Relaxed structures: P63/mmc Nb2GaC(10-10) on Pnnm PtO2(010)

1 cell of Nb2GaC(10-10) on 3 of PtO2(010), with [1-210] along [001]; the film is strained by +0.9% and −0.3% in the plane and +0.3% along its normal. The learned potential PET-MAD placed the film on the substrate, for up to three pairs of terminations. DFT then relaxed up to 6 Å on each side of the interface, with the rest of the substrate held and the rest of the film rigid, and the same atoms of each slab alone.

The interface (10 C, 10 Ga, 20 Nb, 60 O and 30 Pt atoms), relaxed in r2SCAN+rVV10:
130
Lattice="3.1543 0 0 0 13.5043 0 0 0 50.4" pbc="T T F"
O 3.153 2.664 6.944
O 3.153 7.165 6.944
O 3.153 11.667 6.944
Pt 1.575 2.214 8.034
Pt 1.575 6.716 8.034
Pt 1.575 11.217 8.034
O 3.152 1.612 9.116
O 1.575 3.913 9.081
O 3.152 6.113 9.116
O 1.575 8.415 9.081
O 3.152 10.615 9.116
O 1.575 12.916 9.081
Pt 3.152 0.003 10.247
Pt 3.152 4.504 10.247
Pt 3.152 9.005 10.247
O 1.576 0.632 11.33
O 1.576 5.134 11.33
O 1.576 9.635 11.33
O 3.154 2.891 11.416
O 3.154 7.392 11.416
O 3.154 11.894 11.416
Pt 1.577 2.251 12.493
Pt 1.577 6.752 12.493
Pt 1.577 11.254 12.493
O 0 1.621 13.577
O 0 6.123 13.577
O 0 10.624 13.577
O 1.577 3.872 13.671
O 1.577 8.374 13.671
O 1.577 12.875 13.671
Pt 0 0 14.755
Pt 0 4.501 14.755
Pt 0 9.003 14.755
O 1.577 0.629 15.84
O 1.577 5.131 15.84
O 1.577 9.632 15.84
O 0 2.88 15.933
O 0 7.381 15.933
O 0 11.883 15.933
Pt 1.577 2.251 17.018
Pt 1.577 6.752 17.018
Pt 1.577 11.254 17.018
O 0 1.621 18.102
O 0 6.123 18.102
O 0 10.624 18.102
O 1.577 3.872 18.195
O 1.577 8.374 18.195
O 1.577 12.875 18.195
Pt 0 0 19.28
Pt 0 4.501 19.28
Pt 0 9.003 19.28
O 1.577 0.629 20.365
O 1.577 5.131 20.365
O 1.577 9.632 20.365
O 0 2.88 20.458
O 0 7.381 20.458
O 0 11.883 20.458
Pt 1.577 2.251 21.543
Pt 1.577 6.752 21.543
Pt 1.577 11.254 21.543
O 0 1.621 22.627
O 0 6.123 22.627
O 0 10.624 22.627
O 1.577 3.872 22.72
O 1.577 8.374 22.72
O 1.577 12.875 22.72
Pt 3.147 0.016 23.782
Pt 3.148 4.521 23.808
Pt 0.009 8.983 23.803
O 1.562 0.669 24.84
O 1.585 5.181 24.898
O 1.581 9.586 24.889
O 3.123 11.908 24.929
O 3.091 2.907 24.963
O 0.044 7.385 25.038
Pt 1.501 2.272 26.032
Pt 1.54 11.248 25.973
Pt 1.621 6.792 26.146
O 3.12 10.479 26.912
O 3.075 1.639 27.094
O 1.485 12.814 27.186
O 0.08 6.107 27.267
O 1.42 3.712 27.401
O 1.555 7.983 27.904
Pt 3.053 13.319 28.315
Pt 3.133 9.157 28.524
Pt 2.97 3.783 28.651
Nb 0.976 6.123 29.137
O 1.547 10.263 29.211
O 1.471 0.451 29.45
O 1.389 4.197 29.883
Nb 1.449 12.031 30.166
Ga 3.004 8.188 30.656
C 2.921 6.183 30.999
C 3.009 12.911 31.327
Nb 1.379 4.976 31.944
Nb 1.419 0.629 32.124
Ga 1.417 9.555 32.421
Ga 2.962 2.815 32.871
Nb 2.957 7.317 33.051
Nb 2.991 11.706 33.066
C 1.386 6.101 33.892
C 1.407 12.946 33.921
Nb 2.977 0.627 34.837
Nb 2.969 4.917 34.789
Ga 2.971 9.503 34.904
Ga 1.395 2.759 35.714
Nb 1.396 7.337 35.72
Nb 1.395 11.684 35.717
C 2.975 6.136 36.623
C 2.97 12.885 36.622
Nb 1.392 0.584 37.527
Nb 1.399 4.933 37.526
Ga 1.395 9.511 37.531
Ga 2.968 2.758 38.411
Nb 2.973 7.381 38.406
Nb 2.971 11.641 38.403
C 1.398 6.195 39.301
C 1.394 12.826 39.3
Nb 2.972 0.574 40.19
Nb 2.978 4.943 40.185
Ga 2.973 9.511 40.269
Ga 1.395 2.757 40.962
Nb 1.396 7.306 41.131
Nb 1.395 11.707 41.124
C 2.972 6.223 42.138
C 2.972 12.785 42.136
Nb 1.396 0.637 42.674
Nb 1.397 4.869 42.674
Ga 2.979 2.75 43.57

The strained slab of P63/mmc Nb2GaC(10-10) alone (10 C, 10 Ga and 20 Nb atoms), relaxed in r2SCAN+rVV10:
40
Lattice="3.1543 0 0 0 13.5043 0 0 0 28" pbc="T T F"
Ga 2.98 9.686 6.909
Nb 1.403 7.628 7.893
Nb 1.403 11.744 7.891
C 2.981 6.283 8.476
C 2.98 13.088 8.476
Nb 1.403 0.712 9.451
Nb 1.404 5.157 9.453
Ga 1.403 9.686 9.649
Ga 2.98 2.934 10.21
Nb 2.981 7.484 10.446
Nb 2.98 11.889 10.445
C 1.404 6.245 11.304
C 1.403 13.128 11.302
Nb 2.979 0.807 12.207
Nb 2.981 5.061 12.207
Ga 2.981 9.686 12.171
Ga 1.403 2.934 13.092
Nb 1.404 7.513 13.098
Nb 1.402 11.86 13.095
C 2.983 6.312 14.001
C 2.978 13.061 14
Nb 1.4 0.759 14.905
Nb 1.407 5.109 14.904
Ga 1.403 9.686 14.909
Ga 2.976 2.933 15.789
Nb 2.981 7.556 15.784
Nb 2.979 11.816 15.781
C 1.405 6.37 16.679
C 1.401 13.001 16.678
Nb 2.98 0.749 17.568
Nb 2.986 5.119 17.564
Ga 2.981 9.687 17.647
Ga 1.403 2.932 18.34
Nb 1.404 7.481 18.509
Nb 1.403 11.882 18.502
C 2.98 6.399 19.516
C 2.98 12.96 19.514
Nb 1.404 0.812 20.052
Nb 1.405 5.045 20.052
Ga 2.986 2.925 20.948
